Relaxed structures: amorphous Al27Ta27W27Cu19

A learned potential made each cell by melting and quenching, and DFT then relaxed it at 0 K.

A cell of the glass, with its volume free (Al26Cu18Ta26W26), relaxed in r2SCAN:
96
Lattice="11.4682 0 0 0 11.4682 0 0 0 11.4682" pbc="T T T"
W 4.055 0.476 0.012
W 9.252 11.237 0.161
W 10.485 6.89 0.349
Al 0.734 4.311 0.427
Cu 2.951 5.39 0.373
Cu 1.647 7.419 0.842
Ta 6.284 10.676 0.818
Al 8.415 8.778 0.874
Al 5.354 5.52 1.187
Cu 4.101 8.7 1.238
W 11.179 9.278 1.155
W 7.931 6.286 1.484
Ta 0.76 0.228 1.599
Al 10.177 2.337 1.55
Cu 2.767 1.914 1.872
Ta 5.479 1.95 2.117
W 7.735 3.753 2.158
Cu 3.562 4.097 2.336
Ta 10.249 5.17 2.417
Al 8.094 1.11 2.5
Cu 1.495 5.377 2.509
Al 2.038 9.275 2.517
W 4.083 11.143 2.536
Cu 9.447 10.522 2.666
Ta 6.169 7.906 2.795
Al 3.492 6.725 2.872
Cu 0.179 7.35 3.009
Al 0.961 2.97 3.134
W 9.055 8.045 3.373
Al 5.422 4.733 3.612
Ta 7.02 10.456 3.813
W 1.953 0.328 4.007
Ta 10.651 0.86 4.076
W 4.127 9.052 4.155
Ta 0.077 9.69 4.167
Ta 9.56 3.262 4.271
W 6.718 2.563 4.404
W 3.852 2.345 4.513
Ta 7.822 5.604 4.493
Al 0.25 5.213 4.66
Ta 2.899 4.854 5.061
W 4.948 11.387 5.149
Al 1.651 7.479 5.168
Ta 4.838 6.828 5.505
W 8.262 0.848 5.642
W 9.99 7.11 5.616
W 7.054 8.228 5.572
Ta 9.258 9.905 5.609
Ta 0.958 2.773 5.863
Cu 2.261 9.762 5.909
W 5.49 4.293 6.166
Al 2.759 0.727 6.402
W 0.213 11.354 6.425
Al 7.905 3.386 6.551
Al 10.135 4.656 6.686
Al 5.752 1.729 6.823
Al 4.486 9.332 6.889
W 1.227 5.583 7.145
W 10.199 1.979 7.25
W 7.663 6.03 7.218
Al 3.301 3.137 7.268
Ta 11.432 8.806 7.308
Ta 6.823 10.551 7.283
Al 3.964 5.534 7.94
Ta 2.531 7.722 7.868
W 8.646 8.441 7.906
Cu 4.31 0.065 8.013
Ta 1.146 1.48 8.433
Cu 7.816 1.636 8.407
Ta 5.815 7.603 8.493
Al 2.134 10.336 8.483
Ta 9.523 11.079 8.481
Ta 10.48 6.503 8.688
Ta 5.861 3.6 8.8
Al 0.034 3.967 9.009
Ta 8.678 4.128 8.961
Cu 3.714 1.933 9.382
Al 6.042 0.593 9.635
Cu 2.562 4.068 9.581
W 4.712 9.716 9.824
Cu 0.927 8.462 9.997
W 7.498 9.672 10.001
Cu 1.245 6.073 10.066
W 8.208 6.849 10.079
Cu 10.023 8.941 10.145
Cu 4.864 5.536 10.227
Ta 10.392 1.876 10.282
Al 0.165 10.901 10.341
Al 3.415 7.475 10.478
Al 1.749 1.91 11.041
Cu 6.93 4.564 11.084
Ta 7.721 2.048 11.321
Ta 9.561 4.457 11.347
W 6.09 7.762 11.327
Al 4.377 3.288 11.373
Al 2.336 9.904 11.443

A cell of the glass, with its volume free (Al28Cu20Ta28W28), relaxed in r2SCAN:
104
Lattice="11.7591 0 0 0 11.7591 0 0 0 11.7591" pbc="T T T"
W 1.378 8.378 0.037
Al 9.637 2.482 0.141
Ta 5.157 5.421 0.368
Cu 5.97 9.601 0.395
Ta 11.532 0.736 0.466
Ta 0.386 3.623 0.461
Cu 7.846 6.232 0.819
W 10.899 9.812 0.83
Ta 1.863 10.863 0.979
Al 3.032 3.906 1.325
Ta 5.382 2.528 1.392
W 9.162 0.09 1.514
W 10.399 7.241 1.493
W 8.252 8.907 1.465
Cu 0.808 6.029 1.552
W 9.903 4.666 1.832
W 3.189 6.807 1.91
Cu 3.968 0.41 1.968
W 5.771 7.431 1.953
Al 4.101 9.641 2.027
W 6.609 11.59 1.983
Al 8.018 2.451 2.124
Al 1.622 1.589 2.184
Al 6.856 4.768 2.609
Ta 1.196 8.624 2.698
Ta 10.701 2.355 2.833
W 1.271 4.144 3.229
Al 8.463 6.773 3.325
Ta 11.553 11.403 3.34
Ta 4.268 5.04 3.545
Al 10.37 8.931 3.574
Al 3.795 2.198 3.736
Al 6.571 9.2 3.652
Cu 8.594 10.437 3.776
Cu 6.259 2.429 3.861
Ta 2.493 11.136 3.892
Ta 11.039 6.354 4.056
Al 8.222 0.943 4.158
W 3.957 8.199 4.213
Ta 5.315 11.436 4.495
Ta 1.235 1.837 4.692
Ta 8.793 3.655 4.681
W 2.027 6.224 4.748
W 6.333 6.791 4.818
W 0.93 9.075 5.255
Al 10.502 1.482 5.531
Cu 2.813 3.72 5.506
Al 6.149 4.304 5.503
Ta 11.654 4.172 5.584
Cu 10.239 10.583 5.707
Ta 8.61 8.265 5.785
Cu 3.373 10.219 6.058
Al 3.341 1.095 6.208
Al 5.979 1.762 6.236
W 5.722 8.945 6.175
Al 7.641 10.872 6.176
Cu 4.292 5.545 6.291
W 9.053 5.695 6.36
Ta 0.872 11.575 6.506
W 0.072 6.913 6.633
Ta 3 7.723 6.744
Cu 8.369 1.395 6.781
W 0.996 2.453 7.355
W 9.903 3.393 7.433
Cu 7.205 3.504 7.44
Al 2.037 5.142 7.368
W 6.518 6.71 7.57
Al 11.724 9.303 7.7
Ta 5.232 11.309 7.683
W 4.185 3.289 7.89
Al 10.535 0.837 8.111
Al 2.485 10.097 8.214
Al 7.385 9.215 8.298
Cu 9.63 10.263 8.277
Ta 9.629 7.454 8.37
W 11.318 5.116 8.598
Cu 8.394 5.192 8.745
W 4.723 8.599 8.665
Cu 7.835 0.046 8.781
Ta 2.853 1.076 8.927
W 4.066 6.002 9.102
Ta 1.689 7.509 9.136
W 5.88 1.777 9.21
Al 6.215 4.605 9.423
Al 8.473 2.541 9.454
Al 1.787 3.722 9.589
Cu 11.298 2.499 9.869
Ta 0.629 11.159 9.87
Cu 5.946 10.578 10.026
Cu 11.061 8.971 10.085
Cu 9.83 0.37 10.364
Ta 6.699 7.341 10.357
Cu 3.233 10.351 10.439
Ta 4.261 3.213 10.642
Ta 9.547 4.963 10.915
Al 11.647 6.458 10.911
Ta 8.385 10.116 10.883
Al 9.264 7.657 11.049
Al 2.478 5.746 11.245
Ta 4.032 7.994 11.254
Al 4.666 0.397 11.367
W 7.388 0.961 11.438
W 2.192 1.602 11.435
W 7.283 3.696 11.701

A cell of the glass, with its volume free (Al26Cu18Ta26W26), relaxed in r2SCAN:
96
Lattice="11.4771 0 0 0 11.4771 0 0 0 11.4771" pbc="T T T"
Ta 0.35 6.224 0.159
W 7.743 4.4 0.444
Ta 9.08 6.917 0.401
Cu 5.138 11.216 0.471
Al 9.152 1.907 0.671
W 6.186 2.222 0.728
W 4.194 8.731 0.678
Al 3.542 6.038 0.783
Al 9.301 10.105 0.799
Al 6.85 9.204 1.041
Cu 3.747 3.446 1.607
W 10.182 4.43 1.725
Cu 5.69 4.987 1.702
Ta 0 8.632 1.782
Ta 2.507 10.716 1.758
Al 1.317 1.942 1.932
W 7.172 0.315 2.078
Cu 1.653 4.897 2.201
Cu 4.403 1.073 2.27
Al 7.892 5.873 2.612
Al 11.146 11.172 2.628
Al 5.383 7.32 2.677
Ta 2.466 7.724 2.733
Cu 10.477 2.074 2.837
Al 8.108 2.725 2.919
Al 8.992 8.081 2.854
Ta 5.039 9.959 3.068
Al 3.986 5.221 3.337
W 11.107 6.411 3.325
Cu 8.149 10.071 3.521
Ta 5.512 2.869 3.683
Cu 0.21 3.833 3.947
Ta 2.717 2.928 4.175
Cu 10.521 9.354 4.239
Cu 6.237 5.543 4.251
Al 3.711 0.514 4.427
Al 2.154 9.929 4.384
W 9.128 4.631 4.504
W 0.78 1.031 4.661
W 9.422 0.614 4.753
W 1.952 5.496 4.793
Ta 6.677 0.319 4.874
Ta 6.703 8.441 5.11
W 4.087 7.195 5.204
W 0.941 7.713 5.204
Ta 9.208 7.044 5.431
W 7.319 3.069 5.587
Al 4.641 10.079 5.826
Ta 10.394 2.833 5.91
Ta 4.39 4.354 5.962
W 8.834 10.044 6.108
Cu 0.388 10.108 6.112
W 11.278 5.534 6.357
Al 6.747 5.86 6.491
W 1.512 3.205 6.64
W 4.974 1.497 6.655
Ta 2.357 0.406 6.835
Al 2.576 8.805 7.006
Al 10.951 0.498 7.197
Cu 10.725 8.302 7.199
Cu 2.52 6.009 7.297
Ta 8.206 1.262 7.52
Ta 8.949 4.476 7.553
Al 7.958 7.98 7.607
Cu 5.339 8.21 7.569
Ta 6.754 10.467 7.704
W 6.15 3.592 7.969
Cu 4.09 10.449 8.12
Al 4.808 5.926 8.382
Cu 10.411 2.539 8.537
Ta 3.342 3.218 8.6
Al 0.982 7.337 8.739
Ta 9.539 10.174 8.735
Ta 0.482 4.522 8.853
W 0.958 10.12 8.883
W 9.962 6.648 9.053
Al 1.236 1.455 9.261
Ta 5.342 1.169 9.44
Ta 7.421 5.682 9.424
W 3.5 8.176 9.538
Al 2.73 5.697 9.802
W 7.759 2.742 9.858
Cu 9.961 0.909 10.041
Al 5.571 9.719 10.047
W 7.92 8.557 10.119
W 3.048 10.719 10.383
W 9.865 4.349 10.484
Ta 5.092 4.079 10.603
Al 10.775 8.641 10.589
Ta 7.611 0.006 10.658
W 5.799 7.052 10.965
Cu 0.034 2.419 11.272
Al 1.916 3.936 11.328
Ta 3.221 1.614 11.352
Al 1.744 8.624 11.364
Ta 0.404 11.137 11.364

A cell of the glass, with its volume free (Al28Cu20Ta28W28), relaxed in r2SCAN:
104
Lattice="11.7749 0 0 0 11.7749 0 0 0 11.7749" pbc="T T T"
Al 0.401 1.608 0.369
Ta 1.052 5.324 0.379
Cu 6.838 8.413 0.439
Cu 9.698 1.414 0.54
Al 8.072 5.648 0.542
Al 0.293 8.047 0.462
Cu 5.219 6.603 0.744
W 2.611 0.069 0.832
Al 10.306 3.972 0.801
W 3.876 9.351 1.001
Cu 7.96 3.089 1.352
Ta 4.551 1.966 1.544
Cu 10.306 6.29 1.504
Al 7.011 0.647 1.633
Al 3.528 4.551 1.68
Cu 2.676 7.138 1.695
Cu 1.851 2.518 2.069
Ta 10.323 9.666 2.112
Al 6.257 4.706 2.258
Cu 7.579 9.972 2.324
Al 1.401 9.726 2.419
W 11.71 0.257 2.554
Al 5.803 8.251 2.602
Cu 9.105 0.179 2.726
Cu 0.373 7.173 2.675
W 4.894 10.827 2.756
Al 10.094 2.463 2.901
W 8.416 7.54 2.976
Al 0.195 4.401 3.079
Cu 4.393 6.225 3.176
W 8.689 4.944 3.443
Ta 2.612 0.278 3.651
Al 2.09 6.091 3.969
Al 7.066 11.577 4.026
Al 4.995 1.461 4.096
Ta 7.613 2.531 4.06
Cu 10.595 8.347 4.22
Ta 3.652 8.708 4.207
Ta 2.946 3.303 4.298
W 0.546 2.023 4.454
W 5.479 4.113 4.616
W 6.59 6.63 4.552
Cu 1.069 8.387 4.617
Al 11.245 6.245 4.852
Al 9.738 1.044 5.037
W 9.136 10.111 4.961
Ta 0.084 10.984 5.072
Ta 6.542 9.213 5.205
Ta 10.225 3.785 5.466
Al 4.144 6.248 5.634
Ta 8.866 7.157 5.883
Ta 4.66 11.238 5.903
Al 7.708 4.459 5.969
Ta 1.026 4.323 6.155
W 2.178 9.92 6.268
W 7.436 0.18 6.47
Ta 5.619 2.429 6.509
Ta 2.554 1.181 6.602
Al 1.742 7.125 6.72
W 3.506 3.983 6.832
W 4.29 8.638 6.861
W 11.641 1.579 7.027
W 11.024 8.758 6.958
W 9.997 11.319 7.206
Cu 5.884 5.167 7.303
W 8.836 2.212 7.426
Cu 8.285 9.382 7.388
W 11.108 6.129 7.549
Al 6.579 7.503 7.547
Cu 8.638 5.105 8.129
Al 6.027 10.158 8.056
W 0.677 10.747 8.322
Cu 1.696 3.06 8.442
W 10.875 3.656 8.432
Al 4.019 6.342 8.379
W 5.541 0.995 8.601
Ta 3.532 10.909 8.646
Al 9.088 7.432 8.718
Cu 2.415 8.421 8.676
Al 6.87 3.475 8.801
Ta 8.006 11.639 9.135
W 4.286 3.521 9.236
Ta 1.404 5.438 9.285
W 9.953 9.835 9.456
W 11.739 8.009 9.558
Ta 10.512 1.036 9.681
Ta 1.577 0.976 9.798
Ta 6.592 6.108 9.997
Al 7.384 9.037 9.974
Ta 4.739 8.428 10.107
W 8.883 3.414 10.405
Ta 10.355 5.662 10.365
Al 4.143 1.233 10.734
Cu 0.073 3.374 10.664
Al 2.126 9.898 10.71
Ta 7.009 1.585 10.895
Al 3.764 5.652 10.885
Cu 2.315 7.51 10.997
W 2.617 3.222 11.323
Ta 5.61 10.871 11.43
Ta 5.748 3.914 11.512
Ta 9.415 8.124 11.519
Ta 11.478 10.762 11.527
W 8.744 10.768 11.765

A cell of the glass, with its volume free (Al26Cu18Ta26W26), relaxed in r2SCAN:
96
Lattice="11.4965 0 0 0 11.4965 0 0 0 11.4965" pbc="T T T"
Al 1.083 9.253 0.179
Al 2.05 4.875 0.452
Ta 5.517 10.129 0.543
Ta 2.452 0.032 0.701
W 6.597 5.417 0.711
W 8.323 9.712 0.945
W 9.167 6.804 1.009
Cu 3.345 8.629 1.047
Cu 8.851 4.074 1.194
Cu 10.629 2.256 1.348
Cu 3.982 6.266 1.388
Al 4.349 3.863 1.543
Al 7.98 0.92 1.582
Cu 4.662 1.246 1.672
W 1.872 2.527 1.815
W 1.274 7.008 1.821
Ta 6.203 7.802 1.804
Al 10.68 8.868 1.89
Al 11.252 4.646 2.143
Ta 11.46 0.029 2.296
W 6.618 3.132 2.622
Al 7.973 5.538 2.988
W 4.321 10.035 3.02
Cu 6.957 10.558 3.017
Ta 1.608 9.505 3.066
Al 9.288 2.61 3.276
Al 8.445 8.457 3.301
Cu 10.274 6.725 3.39
Al 2.541 0.476 3.499
Ta 2.284 4.916 3.494
Ta 3.557 7.505 3.626
Ta 3.911 2.68 3.886
Ta 5.398 5.166 3.921
Cu 7.51 1.3 4.237
Ta 0.419 2.361 4.185
Al 0.968 7.188 4.338
Cu 6.117 8.542 4.34
Al 9.519 11.484 4.381
Cu 10.536 9.118 4.489
Ta 5.169 0.245 4.74
Al 10.199 4.64 4.697
Al 7.749 3.879 5.081
W 0.602 11.325 5.206
Ta 7.8 6.709 5.403
Al 3.178 9.891 5.479
Al 10.731 6.792 6.021
Al 4.994 7.054 5.987
Al 8.366 9.269 6.045
W 9.791 2.291 6.094
Ta 5.793 2.376 6.097
Ta 2.676 1.73 6.159
Al 3.684 4.284 6.171
Ta 0.747 4.202 6.349
Cu 7.79 0.314 6.489
Ta 2.302 6.605 6.545
Ta 0.773 8.863 6.541
W 5.824 9.593 6.691
W 10.278 10.737 6.889
W 6.219 4.913 6.954
Ta 9.14 5.158 7.263
W 0.408 1.488 7.426
Cu 2.132 10.765 7.518
Al 4.463 0.189 7.58
W 3.734 8.515 7.866
Ta 6.804 7.43 8.011
W 7.849 3.071 8.071
W 9.851 8.003 8.168
Al 4.179 5.946 8.534
Al 6.713 0.856 8.643
Ta 0.271 6.057 8.558
Ta 4.676 2.928 8.677
Al 2.012 3.66 8.707
W 9.515 0.975 8.787
Ta 10.713 3.459 8.754
W 8.429 10.042 8.802
Al 2.414 0.948 9.144
Cu 1.366 8.342 9.072
W 5.794 9.873 9.281
Ta 0.09 10.554 9.289
W 6.571 5.131 9.552
Ta 9.226 5.473 10.128
Al 3.262 9.748 10.198
W 4.737 0.631 10.407
W 5.071 7.487 10.613
Ta 7.631 7.918 10.623
W 10.305 8.431 10.633
Al 0.398 1.619 10.737
W 9.043 2.499 10.727
Cu 7.456 0.18 10.815
Cu 4.297 4.886 10.767
Cu 2.52 7.011 10.768
W 3.152 2.598 11.04
Ta 6.279 2.76 11.226
Cu 11.376 3.949 11.229
Cu 0.103 6.307 11.195
W 10.038 11.271 11.367

A cell of the glass, with its volume free (Al28Cu20Ta28W28), relaxed in r2SCAN:
104
Lattice="11.7781 0 0 0 11.7781 0 0 0 11.7781" pbc="T T T"
Cu 10.773 1.813 0.131
W 2.835 7.792 0.104
Al 10.543 4.564 0.282
Cu 8.747 6.311 0.311
W 3.538 2.573 0.386
Al 1.003 3.344 0.442
Al 0.499 9.113 0.704
Ta 6.307 3.045 0.76
Ta 9.221 9.314 0.871
Ta 4.27 10.064 0.903
Cu 11.237 11.291 0.922
Cu 2.386 0.264 1.415
Cu 2.496 5.253 1.382
Al 10.771 7.082 1.407
Al 8.825 2.169 1.72
Al 6.622 8.716 1.789
Ta 6.674 5.825 1.922
W 6.763 11.412 1.924
Cu 0.299 5.078 2.312
Ta 4.148 7.279 2.307
Cu 11.217 2.85 2.415
Ta 9.292 4.768 2.518
Cu 1.335 7.367 2.497
Al 9.33 11.58 2.55
Ta 4.676 1.343 2.619
Al 4.441 4.225 2.608
Ta 2.089 2.772 2.816
W 2.226 9.741 3.024
W 8.679 7.351 3.099
W 11.032 9.508 3.113
Ta 0.076 0.442 3.237
Ta 6.946 3.286 3.374
W 4.828 10.088 3.463
Cu 6.09 7.784 3.942
Al 11.195 6.634 4.026
Ta 7.946 9.759 3.979
W 2.479 0.419 4.103
Ta 2.379 5.472 4.228
Ta 9.511 2.216 4.446
Ta 7.192 0.553 4.655
Al 11.462 4.139 4.78
Ta 5.638 5.416 4.881
Cu 0.934 8.368 4.937
W 8.765 5.266 4.97
W 3.589 7.79 5.012
W 4.709 2.837 5.055
W 9.983 11.252 5.106
Al 4.67 0.202 5.281
Al 2.186 3.114 5.45
Al 10.052 8.555 5.391
Cu 0.683 10.711 5.646
Al 7.641 7.643 5.759
Cu 2.999 10.205 5.815
Ta 11.76 1.55 5.972
W 7.34 3.218 5.996
Ta 5.672 9.515 5.955
W 3.399 5.428 6.657
Al 1.307 6.826 6.747
W 10.482 6.153 6.794
Ta 2.646 0.957 6.866
Cu 5.463 7.083 6.854
W 8.297 10.192 6.857
W 8.615 1.02 7.062
Ta 9.936 3.564 7.156
W 5.703 1.471 7.288
Al 5.452 4.185 7.441
Ta 0.906 4.169 7.482
Ta 7.601 5.675 7.546
W 3.368 8.373 7.714
Al 10.756 11.387 7.733
Ta 11.447 8.839 7.766
Cu 3.496 3.074 7.88
Al 4.534 10.934 7.914
Al 8.977 7.896 8.131
Ta 1.748 10.683 8.381
W 6.379 8.934 8.559
Al 0.74 1.518 8.744
W 7.599 3.186 8.66
Cu 0.141 6.37 8.941
Al 4.982 6.481 9.135
Cu 2.545 6.092 9.229
Ta 6.862 0.375 9.333
W 9.824 1.515 9.419
Ta 9.524 5.371 9.52
W 8.87 10.106 9.54
Ta 3.453 0.717 9.779
Al 1.434 8.422 9.8
Al 2.378 3.472 9.943
W 11.514 3.701 9.884
Ta 5.267 2.951 9.99
W 4.095 9.447 10.008
W 11.265 10.633 10.24
Al 7.855 7.665 10.395
W 10.521 8.094 10.433
Cu 6.775 5.28 10.653
W 8.56 3.142 11.023
Cu 1.18 1.109 11.145
Cu 2.002 10.548 11.202
Al 0.826 6.036 11.262
Cu 6.686 9.924 11.252
Al 5.475 7.625 11.548
Ta 8.54 0.258 11.574
Al 5.455 0.603 11.662
Al 4.44 5.185 11.722
